Crystal record: Lu4P2O3 (P-6m2)

Lu4P2O3 was modelled from La4P2S3 (P-6m2; itself a randomly generated crystal) by replacing S by O, then replacing La by Lu.

Structure relaxed by PBEsol in the program VASP. Relaxed separately: the machine-learned potential SevenNet-0+D3(BJ).

Computing times, on virtual CPUs of a shared server
Method | k-points | One run
PBEsol (VASP) | 5×5×8 | 38 s on 6 CPUs
mBJ (VASP) | 5×5×8 | 6.9 min on 1 CPU
HSEsol (VASP) | 2×2×4 | 12 min on 1 CPU
SevenNet-0+D3(BJ) | n/a | under 1 s on 1 CPU
One run is the wall time to compute the 9-atom cell from scratch, at fixed geometry with those k-points, plus any analysis of its bands, orbitals and charges, which differs between methods.

A machine-learned potential finds that this structure, once disturbed, distorts and gains at least 63 meV per atom. The formation energy's elemental references include orthorhombic P. PBEsol (VASP): With the Lu_3 pseudopotential, Lu's bonds to O and F come out up to about 1% shorter than in all-electron runs with the same functional, and volumes up to 4% smaller.

Property | PBEsol | SevenNet-0+D3(BJ)
Formation energy (eV/atom) | −2.532 | −2.503
Volume per atom (Å³) | 16.41 | 16.75
Bulk modulus (GPa) | n/a | 108

It has no band gap in PBEsol.

At 0 K, SevenNet-0+D3(BJ) finds it unstable, with imaginary vibration at the zone centre (down to 106i cm⁻¹).

The crystal is hexagonal (P-6m2). Its primitive cell in extended XYZ format, in Å:
9
Lattice="6.9263 0 0 -3.4631 5.9983 0 0 0 3.5555" pbc="T T T"
P 0 0 0
P 3.463 1.999 0
O 0 2.436 1.778
O 1.354 4.78 1.778
O -1.354 4.78 1.778
Lu 5.272 0.955 1.778
Lu 0 3.999 0
Lu 3.463 4.088 1.778
Lu 1.654 0.955 1.778